Relaxed structures from a DFT study of an adlayer of cod on Rh(111)

They can include metastable forms and reference structures, such as a clean host or a free molecule. Learned potentials proposed many of the starting structures, and made any amorphous part.

A slab (C32H48Rh100), relaxed in rev-vdW-DF2 with the first 50 atoms held:
180
Lattice="13.4753 0 0 -6.7377 11.67 0 0 0 27.5" pbc="T T F"
Rh 0 1.556 6
Rh 2.695 1.556 6
Rh 5.39 1.556 6
Rh 8.085 1.556 6
Rh 10.78 1.556 6
Rh -1.347 3.89 6
Rh 1.348 3.89 6
Rh 4.043 3.89 6
Rh 6.738 3.89 6
Rh 9.433 3.89 6
Rh -2.695 6.224 6
Rh 0 6.224 6
Rh 2.695 6.224 6
Rh 5.39 6.224 6
Rh 8.085 6.224 6
Rh -4.043 8.558 6
Rh -1.347 8.558 6
Rh 1.348 8.558 6
Rh 4.043 8.558 6
Rh 6.738 8.558 6
Rh -5.39 10.892 6
Rh -2.695 10.892 6
Rh 0 10.892 6
Rh 2.695 10.892 6
Rh 5.39 10.892 6
Rh 1.348 0.778 8.2
Rh 4.043 0.778 8.2
Rh 6.738 0.778 8.2
Rh 9.433 0.778 8.2
Rh 12.128 0.778 8.2
Rh 0 3.112 8.2
Rh 2.695 3.112 8.2
Rh 5.39 3.112 8.2
Rh 8.085 3.112 8.2
Rh 10.78 3.112 8.2
Rh -1.347 5.446 8.2
Rh 1.348 5.446 8.2
Rh 4.043 5.446 8.2
Rh 6.738 5.446 8.2
Rh 9.433 5.446 8.2
Rh -2.695 7.78 8.2
Rh 0 7.78 8.2
Rh 2.695 7.78 8.2
Rh 5.39 7.78 8.2
Rh 8.085 7.78 8.2
Rh -4.043 10.114 8.2
Rh -1.347 10.114 8.2
Rh 1.348 10.114 8.2
Rh 4.043 10.114 8.2
Rh 6.738 10.114 8.2
Rh 0 0.003 10.334
Rh 2.693 4.67 10.338
Rh 8.084 4.669 10.347
Rh 10.779 4.661 10.349
Rh 9.429 7.003 10.341
Rh -1.339 11.665 10.344
Rh 2.699 0.01 10.377
Rh 8.1 0.013 10.4
Rh 1.357 2.328 10.376
Rh 4.033 2.325 10.376
Rh 6.742 2.333 10.368
Rh 9.425 2.313 10.391
Rh 12.12 2.33 10.373
Rh 0 4.675 10.377
Rh 5.385 4.68 10.386
Rh -1.341 7.004 10.365
Rh 1.345 7.002 10.365
Rh 4.052 7.005 10.365
Rh 6.716 7.012 10.421
Rh -2.689 9.328 10.368
Rh -0.001 9.335 10.361
Rh 2.699 9.349 10.379
Rh 5.405 9.327 10.367
Rh 8.078 9.336 10.377
Rh 4.041 11.668 10.371
Rh 5.367 1.546 12.496
Rh -0.011 1.558 12.511
Rh -1.346 3.894 12.524
Rh 1.338 3.9 12.519
Rh 4.023 3.88 12.5
Rh 6.724 3.904 12.496
Rh 9.462 3.9 12.509
Rh -2.701 6.206 12.5
Rh 2.686 6.213 12.498
Rh 8.095 6.197 12.51
Rh -4.02 8.565 12.493
Rh 1.367 8.576 12.505
Rh 4.043 8.574 12.507
Rh -5.39 10.906 12.499
Rh -2.675 10.882 12.511
Rh -0.004 10.867 12.52
Rh 5.43 10.884 12.487
Rh 10.785 1.554 12.644
Rh 0.003 6.241 12.659
Rh -1.34 8.534 12.666
Rh 2.701 10.918 12.66
Rh 2.686 1.553 12.816
Rh 8.042 1.578 12.803
Rh 5.374 6.22 12.84
Rh 6.763 8.546 12.834
H 7.25 3.357 14.642
H 8.482 6.148 14.6
H -4.786 8.642 14.637
C 10.73 0.973 14.683
H 6.134 1.423 14.693
H 3.481 6.071 14.669
C -0.301 6.708 14.707
C -1.007 8.012 14.7
C 7.703 8.152 14.74
H 3.675 8.534 14.708
H 3.959 10.535 14.723
C 3.232 11.36 14.679
H 11.815 0.757 14.765
C 2.332 0.921 14.839
C 7.228 1.269 14.794
C 3.023 2.168 14.845
C 7.939 2.496 14.766
H 9.567 3.838 14.82
C 4.466 6.555 14.774
H 5.251 4.586 14.93
C 5.541 5.646 14.937
H 0.184 10.862 14.884
H 1.249 0.985 15.038
H 4.1 2.093 15.039
H -0.965 5.872 15.001
H -0.325 8.825 14.997
C 6.629 9.055 14.955
H 6.913 10.116 14.96
H 1.403 3.591 15.116
H -3.003 7.325 15.079
H 1.571 5.782 15.228
H 1.608 7.555 15.18
H -4.265 10.466 15.214
H -2.703 11.314 15.211
C 7.892 6.772 15.328
C 9.199 2.981 15.435
C 4.291 7.915 15.407
H -2.746 9.046 15.437
H 3.024 4.226 15.5
C 1.001 6.684 15.487
C -2.291 8.05 15.509
C -3.766 11.401 15.508
C 0.733 11.625 15.483
C 2.383 3.334 15.563
C 10.387 2.054 15.693
C 2.152 11.112 15.723
H 11.273 2.703 15.805
C 6.73 5.92 15.834
C 5.471 8.759 15.888
H 2.067 10.022 15.873
H 7.171 4.95 16.113
H 8.603 6.886 16.172
H 5.044 9.724 16.208
H 3.62 7.768 16.28
H 8.903 3.444 16.401
H 0.194 11.652 16.453
H 10.25 1.564 16.678
H 2.517 11.516 16.689
H 6.348 6.341 16.78
H 5.889 8.316 16.809
C 0.817 6.7 17.032
C -2.072 7.684 17.006
H 1.323 2.23 17.099
C 2.169 2.935 17.055
H -1.89 6.598 17.075
C -3.878 11.555 17.054
H 1.793 0.039 17.299
H 0.121 5.885 17.3
H 1.788 6.439 17.488
H -3.585 10.598 17.517
C 3.701 0.996 17.629
C 3.4 2.305 17.649
H 1.876 3.829 17.63
H -3.007 7.888 17.557
C 0.344 8.011 17.599
C -0.928 8.437 17.614
H 4.67 0.693 18.043
H 1.117 8.672 18.007
H -1.145 9.429 18.026
H 4.14 2.994 18.073

A slab (C32H48Rh100), relaxed in rev-vdW-DF2 with the first 50 atoms held:
180
Lattice="13.4753 0 0 -6.7377 11.67 0 0 0 27.5" pbc="T T F"
Rh 0 1.556 6
Rh 2.695 1.556 6
Rh 5.39 1.556 6
Rh 8.085 1.556 6
Rh 10.78 1.556 6
Rh -1.347 3.89 6
Rh 1.348 3.89 6
Rh 4.043 3.89 6
Rh 6.738 3.89 6
Rh 9.433 3.89 6
Rh -2.695 6.224 6
Rh 0 6.224 6
Rh 2.695 6.224 6
Rh 5.39 6.224 6
Rh 8.085 6.224 6
Rh -4.043 8.558 6
Rh -1.347 8.558 6
Rh 1.348 8.558 6
Rh 4.043 8.558 6
Rh 6.738 8.558 6
Rh -5.39 10.892 6
Rh -2.695 10.892 6
Rh 0 10.892 6
Rh 2.695 10.892 6
Rh 5.39 10.892 6
Rh 1.348 0.778 8.2
Rh 4.043 0.778 8.2
Rh 6.738 0.778 8.2
Rh 9.433 0.778 8.2
Rh 12.128 0.778 8.2
Rh 0 3.112 8.2
Rh 2.695 3.112 8.2
Rh 5.39 3.112 8.2
Rh 8.085 3.112 8.2
Rh 10.78 3.112 8.2
Rh -1.347 5.446 8.2
Rh 1.348 5.446 8.2
Rh 4.043 5.446 8.2
Rh 6.738 5.446 8.2
Rh 9.433 5.446 8.2
Rh -2.695 7.78 8.2
Rh 0 7.78 8.2
Rh 2.695 7.78 8.2
Rh 5.39 7.78 8.2
Rh 8.085 7.78 8.2
Rh -4.043 10.114 8.2
Rh -1.347 10.114 8.2
Rh 1.348 10.114 8.2
Rh 4.043 10.114 8.2
Rh 6.738 10.114 8.2
Rh 0.004 0.002 10.337
Rh 6.743 2.331 10.347
Rh -4.044 7.005 10.336
Rh 4.035 7.001 10.345
Rh 2.699 0.006 10.379
Rh 10.774 0.015 10.381
Rh 1.351 2.332 10.364
Rh 4.039 2.332 10.369
Rh 9.45 2.342 10.426
Rh 12.117 2.337 10.373
Rh -0.002 4.679 10.375
Rh 2.7 4.667 10.36
Rh 5.384 4.663 10.375
Rh 8.093 4.663 10.37
Rh 10.768 4.662 10.377
Rh -1.349 7.002 10.37
Rh 1.332 7.013 10.384
Rh 6.732 7.011 10.377
Rh -2.687 9.332 10.37
Rh -0.006 9.328 10.382
Rh 2.683 9.333 10.374
Rh 5.401 9.33 10.372
Rh 8.078 9.332 10.373
Rh -1.34 11.659 10.357
Rh 1.344 11.666 10.361
Rh 0.018 1.548 12.503
Rh 5.404 1.543 12.5
Rh 8.074 1.529 12.522
Rh -1.341 3.907 12.512
Rh 1.338 3.909 12.502
Rh 6.722 3.896 12.498
Rh -2.729 6.206 12.501
Rh 2.707 6.23 12.522
Rh 5.378 6.217 12.513
Rh 8.086 6.238 12.492
Rh 4.052 8.55 12.513
Rh -4.046 8.557 12.504
Rh -5.385 10.907 12.515
Rh -2.694 10.89 12.517
Rh 2.731 10.902 12.499
Rh 5.405 10.893 12.492
Rh 0.026 6.26 12.621
Rh -0.024 10.852 12.62
Rh 2.708 1.568 12.665
Rh 4.028 3.878 12.654
Rh -1.376 8.523 12.68
Rh 1.375 8.593 12.674
Rh 9.412 3.886 12.845
Rh 6.739 8.564 12.794
Rh 10.802 1.557 12.852
H 7.634 1.701 14.637
H -2.36 7.158 14.626
H 2.348 9.986 14.618
H 12.654 1.273 14.719
C 3.093 2.018 14.706
C 3.631 3.404 14.691
H -0.885 3.763 14.667
H 7.561 4.202 14.715
C -0.283 6.752 14.669
C -1.401 7.722 14.665
C 1.389 9.418 14.653
C 0.273 10.398 14.668
C 11.703 1.83 14.796
C 8.51 3.639 14.789
H -0.651 5.722 14.816
C 6.428 7.901 14.804
C 7.041 9.19 14.825
H 0.647 11.42 14.846
C 9.656 4.46 14.947
H 9.438 5.537 14.939
C 10.559 1.006 14.954
H 3.874 1.279 14.97
H 2.847 4.135 14.952
H 7.111 7.06 14.989
H 4.347 8.432 15.036
H 6.358 10.031 15.032
H -1.796 10.784 15.031
H 4.04 11.598 14.951
H 5.708 3.012 15.079
H 1.771 6.337 15.074
H 1.082 2.549 15.225
H -4.43 8.518 15.208
H -4.594 10.288 15.226
H 1.39 0.801 15.261
C 8.263 2.27 15.373
C -1.526 3.197 15.389
H 5.222 4.685 15.406
H 4.687 6.721 15.353
C 1.823 1.786 15.514
C 4.9 3.634 15.5
C 0.961 6.947 15.517
C 5.088 7.74 15.483
C -5.099 9.347 15.508
C -0.982 10.198 15.503
C 1.492 8.37 15.762
C -1.499 8.775 15.768
C 9.389 1.353 15.854
C 10.821 4.117 15.857
H 2.554 8.265 16.026
H -2.559 8.875 16.044
H 8.9 0.405 16.136
H -2.167 5.067 16.136
H 7.571 2.407 16.231
H -0.851 3.049 16.259
H 0.771 6.486 16.511
H -0.815 10.682 16.489
H -1.002 8.364 16.665
H 1.009 8.793 16.661
H 9.803 1.75 16.798
H 10.398 3.727 16.8
C 4.738 3.264 17.003
C 5.264 8.085 16.995
C -5.326 9.322 17.05
C 2.037 1.837 17.055
H 4.726 2.164 17.087
H 5.33 9.183 17.085
H 2.863 1.15 17.311
H 7.392 10.09 17.288
H 1.132 1.425 17.534
H 5.629 3.62 17.549
H 4.366 7.767 17.55
H -4.394 9.639 17.546
C 2.3 3.216 17.596
C 3.488 3.839 17.597
C 6.496 7.448 17.58
C 7.732 7.976 17.585
H 1.431 3.758 17.988
H 3.544 4.863 17.984
H 6.374 6.432 17.976
H 8.541 7.357 17.989

A slab (C32H48Rh100), relaxed in rev-vdW-DF2 with the first 50 atoms held:
180
Lattice="13.4753 0 0 -6.7377 11.67 0 0 0 27.5" pbc="T T F"
Rh 0 1.556 6
Rh 2.695 1.556 6
Rh 5.39 1.556 6
Rh 8.085 1.556 6
Rh 10.78 1.556 6
Rh -1.347 3.89 6
Rh 1.348 3.89 6
Rh 4.043 3.89 6
Rh 6.738 3.89 6
Rh 9.433 3.89 6
Rh -2.695 6.224 6
Rh 0 6.224 6
Rh 2.695 6.224 6
Rh 5.39 6.224 6
Rh 8.085 6.224 6
Rh -4.043 8.558 6
Rh -1.347 8.558 6
Rh 1.348 8.558 6
Rh 4.043 8.558 6
Rh 6.738 8.558 6
Rh -5.39 10.892 6
Rh -2.695 10.892 6
Rh 0 10.892 6
Rh 2.695 10.892 6
Rh 5.39 10.892 6
Rh 1.348 0.778 8.2
Rh 4.043 0.778 8.2
Rh 6.738 0.778 8.2
Rh 9.433 0.778 8.2
Rh 12.128 0.778 8.2
Rh 0 3.112 8.2
Rh 2.695 3.112 8.2
Rh 5.39 3.112 8.2
Rh 8.085 3.112 8.2
Rh 10.78 3.112 8.2
Rh -1.347 5.446 8.2
Rh 1.348 5.446 8.2
Rh 4.043 5.446 8.2
Rh 6.738 5.446 8.2
Rh 9.433 5.446 8.2
Rh -2.695 7.78 8.2
Rh 0 7.78 8.2
Rh 2.695 7.78 8.2
Rh 5.39 7.78 8.2
Rh 8.085 7.78 8.2
Rh -4.043 10.114 8.2
Rh -1.347 10.114 8.2
Rh 1.348 10.114 8.2
Rh 4.043 10.114 8.2
Rh 6.738 10.114 8.2
Rh 0 0.003 10.335
Rh 2.695 4.669 10.337
Rh 8.083 4.669 10.348
Rh 10.778 4.662 10.344
Rh 9.429 7.005 10.342
Rh -1.338 11.666 10.346
Rh 2.699 0.01 10.381
Rh 8.099 0.012 10.398
Rh 1.355 2.329 10.367
Rh 4.029 2.323 10.382
Rh 6.74 2.332 10.371
Rh 9.427 2.314 10.388
Rh 12.118 2.33 10.367
Rh 0.001 4.674 10.375
Rh 5.388 4.68 10.383
Rh -1.341 7.005 10.364
Rh 1.348 7.002 10.365
Rh 4.054 7.002 10.367
Rh 6.717 7.014 10.425
Rh -2.687 9.33 10.375
Rh -0.001 9.336 10.363
Rh 2.699 9.347 10.378
Rh 5.404 9.325 10.367
Rh 8.079 9.334 10.376
Rh 4.04 11.667 10.37
Rh -0.01 1.553 12.501
Rh 5.358 1.554 12.503
Rh -1.349 3.892 12.513
Rh 1.349 3.905 12.511
Rh 4.026 3.878 12.504
Rh 6.724 3.907 12.496
Rh 9.466 3.9 12.507
Rh -2.703 6.208 12.498
Rh 2.686 6.212 12.502
Rh 8.095 6.201 12.514
Rh -4.021 8.565 12.5
Rh 1.366 8.573 12.506
Rh 4.044 8.568 12.508
Rh -5.393 10.899 12.5
Rh -2.678 10.883 12.518
Rh -0.006 10.869 12.52
Rh 5.428 10.879 12.486
Rh 10.784 1.546 12.647
Rh -0.004 6.231 12.643
Rh -1.331 8.533 12.67
Rh 2.698 10.911 12.651
Rh 2.669 1.558 12.834
Rh 8.054 1.581 12.785
Rh 5.372 6.215 12.851
Rh 6.762 8.549 12.85
H 6.173 1.462 14.642
H 7.301 3.372 14.632
H 8.52 6.245 14.595
C 10.727 0.928 14.68
H 3.505 5.956 14.714
C -0.352 6.627 14.696
C -0.941 7.993 14.699
H 3.628 8.454 14.708
H -4.825 8.768 14.694
H 3.927 10.488 14.721
C 3.212 11.324 14.674
H 11.803 0.682 14.768
C 2.662 0.807 14.835
C 7.257 1.284 14.77
H 0.013 1.93 14.797
C 7.979 2.503 14.755
H 9.628 3.82 14.831
C 4.466 6.492 14.797
C 7.69 8.225 14.772
H 1.875 0.033 14.893
C 2.185 2.152 14.859
H 5.339 4.566 14.935
C 5.589 5.637 14.943
H 0.156 10.885 14.869
H -1.1 5.854 14.957
H -0.182 8.741 14.983
C 6.563 9.066 14.969
H 6.79 10.141 14.968
H -2.995 7.504 15.086
H 2.926 2.901 15.168
H 1.412 5.486 15.211
H 1.634 7.246 15.21
C 7.916 6.84 15.336
H -2.373 11.191 15.273
C 0.799 2.408 15.421
C 9.239 2.966 15.436
H 0.566 3.485 15.43
C 4.252 7.852 15.416
H -2.582 9.189 15.45
C 0.933 6.441 15.49
C -2.214 8.152 15.518
C 0.723 11.638 15.467
H 4.604 1.248 15.633
C 3.868 0.43 15.655
C 10.404 2.011 15.695
C 2.127 11.089 15.712
H 11.302 2.64 15.816
C 6.778 5.947 15.831
C 5.413 8.721 15.899
H 2.018 9.999 15.854
H 7.252 4.988 16.095
H 8.626 6.954 16.182
H 4.962 9.67 16.233
H 3.579 7.7 16.286
H 6.919 0.011 16.436
H 8.943 3.425 16.403
H 10.251 1.519 16.677
H 2.497 11.477 16.683
H 0.649 0.706 16.756
H 6.388 6.341 16.786
H 5.846 8.279 16.813
C 0.71 1.804 16.854
C 0.734 6.446 17.032
C -2.03 7.755 17.012
C 3.407 0.209 17.126
H -1.969 6.655 17.07
H -4.181 11.172 17.12
H -0.229 2.138 17.327
H -0.056 5.714 17.28
H 1.663 6.067 17.493
C 0.409 7.797 17.61
H -2.933 8.059 17.568
C -0.805 8.367 17.622
C 1.889 2.18 17.708
H -2.515 11.385 17.679
C 3.04 1.498 17.818
H 1.251 8.364 18.024
H -0.907 9.376 18.039
H 1.81 3.134 18.244
H 3.829 1.938 18.439

A slab (C40H60Rh100), relaxed in rev-vdW-DF2 with the first 50 atoms held:
200
Lattice="13.4753 0 0 -6.7377 11.67 0 0 0 27.5" pbc="T T F"
Rh 0 1.556 6
Rh 2.695 1.556 6
Rh 5.39 1.556 6
Rh 8.085 1.556 6
Rh 10.78 1.556 6
Rh -1.347 3.89 6
Rh 1.348 3.89 6
Rh 4.043 3.89 6
Rh 6.738 3.89 6
Rh 9.433 3.89 6
Rh -2.695 6.224 6
Rh 0 6.224 6
Rh 2.695 6.224 6
Rh 5.39 6.224 6
Rh 8.085 6.224 6
Rh -4.043 8.558 6
Rh -1.347 8.558 6
Rh 1.348 8.558 6
Rh 4.043 8.558 6
Rh 6.738 8.558 6
Rh -5.39 10.892 6
Rh -2.695 10.892 6
Rh 0 10.892 6
Rh 2.695 10.892 6
Rh 5.39 10.892 6
Rh 1.348 0.778 8.2
Rh 4.043 0.778 8.2
Rh 6.738 0.778 8.2
Rh 9.433 0.778 8.2
Rh 12.128 0.778 8.2
Rh 0 3.112 8.2
Rh 2.695 3.112 8.2
Rh 5.39 3.112 8.2
Rh 8.085 3.112 8.2
Rh 10.78 3.112 8.2
Rh -1.347 5.446 8.2
Rh 1.348 5.446 8.2
Rh 4.043 5.446 8.2
Rh 6.738 5.446 8.2
Rh 9.433 5.446 8.2
Rh -2.695 7.78 8.2
Rh 0 7.78 8.2
Rh 2.695 7.78 8.2
Rh 5.39 7.78 8.2
Rh 8.085 7.78 8.2
Rh -4.043 10.114 8.2
Rh -1.347 10.114 8.2
Rh 1.348 10.114 8.2
Rh 4.043 10.114 8.2
Rh 6.738 10.114 8.2
Rh 2.703 0.009 10.368
Rh 1.352 2.331 10.373
Rh 4.043 2.328 10.363
Rh 6.746 2.343 10.368
Rh 9.452 2.331 10.371
Rh 12.127 2.332 10.367
Rh -2.687 4.677 10.368
Rh 0.019 4.665 10.37
Rh 2.694 4.666 10.367
Rh 5.394 4.665 10.373
Rh 8.086 4.662 10.363
Rh -4.039 6.999 10.373
Rh -1.347 6.996 10.363
Rh 1.355 7.011 10.368
Rh 4.062 6.999 10.371
Rh 6.736 7 10.367
Rh -5.371 9.333 10.371
Rh -2.696 9.333 10.367
Rh 0.004 9.333 10.373
Rh 2.696 9.33 10.363
Rh 5.398 9.345 10.368
Rh -1.328 11.667 10.371
Rh 1.346 11.668 10.367
Rh 4.047 11.667 10.373
Rh 6.738 11.664 10.363
Rh 0.015 1.579 12.51
Rh 5.415 1.557 12.515
Rh 8.105 1.583 12.515
Rh -1.328 3.917 12.515
Rh 4.057 3.913 12.51
Rh 9.457 3.891 12.515
Rh 0.024 6.225 12.515
Rh 8.1 6.247 12.51
Rh 2.714 6.251 12.515
Rh -1.333 8.581 12.51
Rh 4.067 8.559 12.515
Rh 6.757 8.585 12.515
Rh -5.366 10.893 12.515
Rh -2.676 10.919 12.515
Rh 2.71 10.915 12.51
Rh 2.687 1.559 12.638
Rh 6.73 3.893 12.639
Rh -2.703 6.227 12.638
Rh 1.34 8.561 12.639
Rh 5.382 10.895 12.638
Rh 10.829 1.561 12.666
Rh 1.396 3.895 12.666
Rh 5.439 6.229 12.666
Rh -3.994 8.563 12.666
Rh 0.049 10.897 12.666
C 11.628 1.174 14.626
C 2.195 3.507 14.626
C 6.237 5.843 14.626
C -3.195 8.175 14.627
C 0.848 10.51 14.626
H -0.869 1.707 14.697
C 2.394 2.038 14.684
H 3.174 4.041 14.697
C 6.437 4.374 14.684
H 7.216 6.376 14.697
C -2.996 6.706 14.684
H -2.217 8.709 14.697
C 1.047 9.041 14.684
H 1.827 11.043 14.696
C 5.09 11.375 14.684
H 4.538 1.705 14.865
H 8.582 4.041 14.864
H -0.851 6.374 14.864
H 3.191 8.707 14.864
H -6.242 11.042 14.864
H 1.469 1.527 14.997
H 5.512 3.861 14.998
H 9.555 6.194 14.997
H 0.122 8.53 14.998
H 4.165 10.863 14.998
H 6.418 0.55 15.231
H 10.46 2.883 15.232
H 1.027 5.217 15.231
H 5.069 7.552 15.232
H -4.364 9.884 15.232
C 3.606 1.483 15.428
C 7.65 3.819 15.428
C -1.783 6.151 15.428
C 2.259 8.485 15.428
C 6.302 10.819 15.428
H 3.529 0.381 15.459
H 9.655 1.333 15.52
H 7.574 2.717 15.46
H 0.222 3.667 15.519
H -1.86 5.049 15.459
H 4.264 6.001 15.518
H 2.182 7.384 15.46
H 8.307 8.334 15.52
H 6.226 9.718 15.459
H -1.125 10.67 15.518
C 10.631 1.847 15.571
C 1.198 4.181 15.57
C 5.24 6.516 15.571
C -4.192 8.848 15.571
C -0.149 11.184 15.57
H 0.069 0.769 16.771
H 4.111 3.102 16.772
H 8.152 5.439 16.771
H -1.279 7.77 16.772
H 2.763 10.105 16.771
C 3.789 2.052 16.858
C 7.833 4.389 16.858
C -1.6 6.72 16.858
C 2.442 9.055 16.858
C 6.485 11.389 16.858
C 11.118 1.904 17.048
C 1.685 4.238 17.047
C 5.725 6.572 17.048
C -3.705 8.905 17.048
C 0.337 11.24 17.047
H -1.33 2.309 17.054
H 2.713 4.642 17.053
H 6.752 6.978 17.055
H -2.677 9.31 17.053
H 1.365 11.645 17.054
H 4.62 1.508 17.338
H 8.665 3.847 17.337
H -0.768 6.177 17.337
H 3.274 8.512 17.337
H -6.158 10.846 17.337
H 6.448 0.306 17.578
H 10.491 2.639 17.579
H 1.059 4.974 17.578
H 5.097 7.306 17.579
H -4.331 9.641 17.579
C 2.551 1.957 17.693
C 6.595 4.293 17.693
C -2.838 6.625 17.693
C 1.204 8.96 17.693
C 5.248 11.294 17.693
C 11.056 0.587 17.767
C 1.622 2.921 17.767
C 5.664 5.254 17.767
C -3.767 7.588 17.767
C 0.275 9.923 17.767
H 2.379 1.018 18.23
H 6.425 3.352 18.229
H -3.009 5.685 18.23
H 1.033 8.02 18.23
H 5.077 10.354 18.23
H 10.159 0.402 18.369
H 0.725 2.737 18.369
H 4.767 5.068 18.368
H 8.811 7.403 18.369
H -0.622 9.738 18.369

A slab (C40H60Rh100), relaxed in rev-vdW-DF2 with the first 50 atoms held:
200
Lattice="13.4753 0 0 -6.7377 11.67 0 0 0 27.5" pbc="T T F"
Rh 0 1.556 6
Rh 2.695 1.556 6
Rh 5.39 1.556 6
Rh 8.085 1.556 6
Rh 10.78 1.556 6
Rh -1.347 3.89 6
Rh 1.348 3.89 6
Rh 4.043 3.89 6
Rh 6.738 3.89 6
Rh 9.433 3.89 6
Rh -2.695 6.224 6
Rh 0 6.224 6
Rh 2.695 6.224 6
Rh 5.39 6.224 6
Rh 8.085 6.224 6
Rh -4.043 8.558 6
Rh -1.347 8.558 6
Rh 1.348 8.558 6
Rh 4.043 8.558 6
Rh 6.738 8.558 6
Rh -5.39 10.892 6
Rh -2.695 10.892 6
Rh 0 10.892 6
Rh 2.695 10.892 6
Rh 5.39 10.892 6
Rh 1.348 0.778 8.2
Rh 4.043 0.778 8.2
Rh 6.738 0.778 8.2
Rh 9.433 0.778 8.2
Rh 12.128 0.778 8.2
Rh 0 3.112 8.2
Rh 2.695 3.112 8.2
Rh 5.39 3.112 8.2
Rh 8.085 3.112 8.2
Rh 10.78 3.112 8.2
Rh -1.347 5.446 8.2
Rh 1.348 5.446 8.2
Rh 4.043 5.446 8.2
Rh 6.738 5.446 8.2
Rh 9.433 5.446 8.2
Rh -2.695 7.78 8.2
Rh 0 7.78 8.2
Rh 2.695 7.78 8.2
Rh 5.39 7.78 8.2
Rh 8.085 7.78 8.2
Rh -4.043 10.114 8.2
Rh -1.347 10.114 8.2
Rh 1.348 10.114 8.2
Rh 4.043 10.114 8.2
Rh 6.738 10.114 8.2
Rh 8.085 0.013 10.374
Rh 1.347 2.347 10.374
Rh 4.047 2.326 10.35
Rh 6.756 2.327 10.373
Rh 9.417 2.331 10.379
Rh 12.126 2.326 10.352
Rh -2.691 4.66 10.35
Rh 0.018 4.661 10.373
Rh 2.68 4.665 10.379
Rh 5.389 4.66 10.352
Rh 8.085 4.681 10.374
Rh -1.349 6.994 10.352
Rh 1.347 7.015 10.374
Rh 4.047 6.995 10.35
Rh 6.756 6.995 10.373
Rh 9.417 6.999 10.379
Rh -5.391 9.349 10.374
Rh -2.691 9.329 10.35
Rh 0.018 9.329 10.373
Rh 2.68 9.333 10.379
Rh 5.389 9.328 10.352
Rh -6.719 11.663 10.373
Rh -4.058 11.667 10.379
Rh -1.349 11.662 10.352
Rh 4.047 11.663 10.35
Rh 5.39 1.549 12.511
Rh -0.009 1.551 12.512
Rh 2.705 1.552 12.511
Rh 10.793 1.554 12.51
Rh -1.348 3.883 12.511
Rh 4.056 3.888 12.51
Rh 6.729 3.884 12.512
Rh 9.443 3.886 12.511
Rh -2.682 6.222 12.51
Rh -0.009 6.218 12.512
Rh 2.706 6.22 12.511
Rh 5.39 6.217 12.511
Rh -4.032 8.554 12.511
Rh -1.348 8.551 12.511
Rh 4.056 8.556 12.51
Rh 6.729 8.553 12.512
Rh -2.682 10.89 12.51
Rh -0.009 10.886 12.512
Rh 2.705 10.888 12.511
Rh 5.39 10.886 12.511
Rh 8.09 1.548 12.809
Rh 1.352 3.883 12.809
Rh 8.089 6.217 12.809
Rh 1.352 8.55 12.809
Rh -5.386 10.885 12.809
C 8.765 1.094 14.789
C 2.028 3.425 14.789
C 8.761 5.761 14.79
C 2.03 8.096 14.789
C -4.714 10.426 14.789
H 8.692 0.001 14.922
C 7.521 1.791 14.868
H 1.947 2.333 14.923
C 0.79 4.132 14.87
H 8.679 4.668 14.924
C 7.523 6.467 14.868
H 1.956 7.003 14.922
C 0.787 8.793 14.87
H -4.799 9.334 14.924
C -5.949 11.137 14.869
H 6.041 0.204 15.016
H -0.704 2.558 15.021
H 6.03 4.892 15.019
H -0.695 7.208 15.018
H 6.028 9.568 15.021
H 0.885 0.533 15.115
H 10.918 1.212 15.061
H 7.604 2.857 15.116
H 4.182 3.528 15.056
H 0.882 5.198 15.116
H -2.561 5.862 15.06
H 7.614 7.533 15.115
H 4.183 8.212 15.058
H 0.871 9.86 15.117
H -2.559 10.521 15.056
H 3.333 0.386 15.361
H 10.056 2.738 15.363
H 3.331 5.06 15.362
H -3.412 7.395 15.361
H 3.322 9.738 15.363
C 9.988 1.643 15.482
C 3.256 3.965 15.479
C -3.487 6.301 15.481
C 3.254 8.643 15.481
C -3.483 10.961 15.479
C 6.352 1.117 15.556
H 5.475 1.787 15.582
C -0.383 3.468 15.561
H -1.254 4.145 15.589
C 6.349 5.804 15.557
H 5.477 6.481 15.583
C -0.382 8.12 15.559
H -1.258 8.791 15.587
C 6.351 10.478 15.56
H 5.482 11.159 15.587
H 0.701 2.168 16.908
H 7.429 4.507 16.909
H 0.711 6.828 16.905
H 7.429 9.176 16.909
H 0.707 11.498 16.906
C 6.789 0.708 16.995
C 9.887 1.263 16.991
H 2.955 2.499 17.046
C 0.054 3.055 16.999
C 3.157 3.584 16.987
C 6.782 5.394 16.997
C 9.886 5.923 16.99
H 2.962 7.175 17.047
C 0.056 7.709 16.996
C 3.155 8.261 16.989
H -3.79 9.498 17.047
C 6.785 10.066 16.999
C -3.585 10.582 16.988
H 9.695 0.177 17.05
H 9.685 4.838 17.05
H 10.866 1.435 17.466
H 4.139 3.746 17.46
H -2.608 6.087 17.464
H 4.136 8.431 17.463
H -2.602 10.741 17.461
H 5.898 0.388 17.562
H -0.839 2.742 17.567
H 5.889 5.083 17.565
H -0.834 7.388 17.564
H 5.891 9.758 17.567
C 7.503 1.801 17.741
C 8.826 2.034 17.736
C 0.78 4.14 17.745
C 2.105 4.362 17.737
C 7.507 6.48 17.742
C 8.832 6.702 17.736
C 0.773 8.8 17.743
C 2.097 9.032 17.737
C -5.96 11.148 17.744
C -4.634 11.365 17.736
H 0.156 0.175 18.317
H 2.474 0.553 18.308
H 6.871 2.49 18.313
H 9.185 2.897 18.309
H 0.155 4.834 18.319
H 2.472 5.221 18.309
H 6.881 7.175 18.314
H -4.277 7.562 18.308
H 0.142 9.489 18.316
H 2.457 9.894 18.31
